Relaxed structures from a DFT study of the reaction PH3(g) → PH2* + H* (dissociative adsorption) at the two atoms of one dimer (bare Ge and bare Ge) on clean Ge(001)-2×1, strained by +1.5% in its plane

They can include metastable forms and reference structures, such as a clean host or a free molecule. Learned potentials proposed many of the starting structures, and made any amorphous part.

A slab (Ge112H35P), relaxed in r2SCAN+rVV10 with the first 64 atoms held:
148
Lattice="16.241 0 0 0 16.241 0 0 0 25" pbc="T T F"
H 2.03 0.848 6
H 6.09 0.848 6
H 10.151 0.848 6
H 14.211 0.848 6
H 2.03 3.212 6
H 6.09 3.212 6
H 10.151 3.212 6
H 14.211 3.212 6
H 2.03 4.908 6
H 6.09 4.908 6
H 10.151 4.908 6
H 14.211 4.908 6
H 2.03 7.272 6
H 6.09 7.272 6
H 10.151 7.272 6
H 14.211 7.272 6
H 2.03 8.969 6
H 6.09 8.969 6
H 10.151 8.969 6
H 14.211 8.969 6
H 2.03 11.333 6
H 6.09 11.333 6
H 10.151 11.333 6
H 14.211 11.333 6
H 2.03 13.029 6
H 6.09 13.029 6
H 10.151 13.029 6
H 14.211 13.029 6
H 2.03 15.393 6
H 6.09 15.393 6
H 10.151 15.393 6
H 14.211 15.393 6
Ge 2.03 2.03 6.987
Ge 6.09 2.03 6.987
Ge 10.151 2.03 6.987
Ge 14.211 2.03 6.987
Ge 2.03 6.09 6.987
Ge 6.09 6.09 6.987
Ge 10.151 6.09 6.987
Ge 14.211 6.09 6.987
Ge 2.03 10.151 6.987
Ge 6.09 10.151 6.987
Ge 10.151 10.151 6.987
Ge 14.211 10.151 6.987
Ge 2.03 14.211 6.987
Ge 6.09 14.211 6.987
Ge 10.151 14.211 6.987
Ge 14.211 14.211 6.987
Ge 0 2.03 8.387
Ge 4.06 2.03 8.387
Ge 8.12 2.03 8.387
Ge 12.181 2.03 8.387
Ge 0 6.09 8.387
Ge 4.06 6.09 8.387
Ge 8.12 6.09 8.387
Ge 12.181 6.09 8.387
Ge 0 10.151 8.387
Ge 4.06 10.151 8.387
Ge 8.12 10.151 8.387
Ge 12.181 10.151 8.387
Ge 0 14.211 8.387
Ge 4.06 14.211 8.387
Ge 8.12 14.211 8.387
Ge 12.181 14.211 8.387
Ge 4.128 -0.001 9.78
Ge 8.103 0.004 9.779
Ge 12.238 0 9.78
Ge 16.227 0.001 9.784
Ge 4.076 4.06 9.785
Ge 8.058 4.06 9.778
Ge 12.191 4.06 9.783
Ge 16.175 4.06 9.779
Ge 4.128 8.121 9.78
Ge 8.103 8.117 9.779
Ge 12.238 8.12 9.78
Ge 16.227 8.12 9.784
Ge 4.079 12.181 9.785
Ge 8.062 12.181 9.778
Ge 12.191 12.18 9.782
Ge 16.177 12.181 9.777
Ge 2.069 0 11.08
Ge 10.174 0.003 11.078
Ge 1.993 4.06 11.078
Ge 10.115 4.059 11.084
Ge 2.069 8.121 11.079
Ge 10.174 8.117 11.078
Ge 1.996 12.18 11.075
Ge 10.117 12.179 11.085
Ge 14.237 0.001 11.274
Ge 6.066 4.06 11.279
Ge 14.18 4.06 11.277
Ge 6.123 8.123 11.281
Ge 14.237 8.119 11.273
Ge 6.07 12.181 11.277
Ge 14.183 12.181 11.27
Ge 6.123 16.238 11.281
Ge 10.16 10.137 12.439
Ge 2.036 14.208 12.449
Ge 10.16 14.222 12.436
Ge 2.033 2.031 12.453
Ge 10.15 2.031 12.455
Ge 2.033 6.09 12.45
Ge 10.15 6.088 12.451
Ge 2.036 10.153 12.45
Ge 6.099 2.03 12.728
Ge 14.21 2.029 12.725
Ge 6.099 6.09 12.729
Ge 14.21 6.091 12.726
Ge 14.211 10.15 12.717
Ge 6.113 10.155 12.732
Ge 6.113 14.207 12.733
Ge 14.211 14.211 12.719
Ge 3.97 1.908 14.04
Ge 12.086 1.905 14.044
Ge 0.097 2.155 14.039
Ge 0.097 5.963 14.038
Ge 8.227 5.965 14.048
Ge 3.968 6.215 14.039
Ge 12.084 6.217 14.042
Ge 3.973 10.028 14.038
Ge 12.064 10.024 13.988
Ge 0.096 10.27 14.033
Ge 0.097 14.09 14.033
Ge 8.248 14.073 14.049
Ge 3.972 14.337 14.038
Ge 12.063 14.339 13.988
Ge 8.224 2.158 14.051
Ge 8.246 10.291 14.051
Ge 0.999 0.001 14.808
Ge 3.069 4.061 14.813
Ge 11.185 4.061 14.821
Ge 0.998 8.117 14.808
Ge 9.133 8.126 14.796
Ge 3.076 12.182 14.82
Ge 9.132 16.239 14.796
Ge 11.293 12.182 14.977
Ge 3.399 0.001 15.622
Ge 0.666 4.059 15.625
Ge 8.785 4.061 15.635
Ge 3.398 8.122 15.621
Ge 11.523 8.138 15.599
Ge 0.665 12.18 15.61
Ge 11.522 16.224 15.599
Ge 8.794 12.182 15.682
H 13.925 12.175 16.867
P 12.522 12.173 17.029
H 12.354 11.074 17.894
H 12.354 13.253 17.918
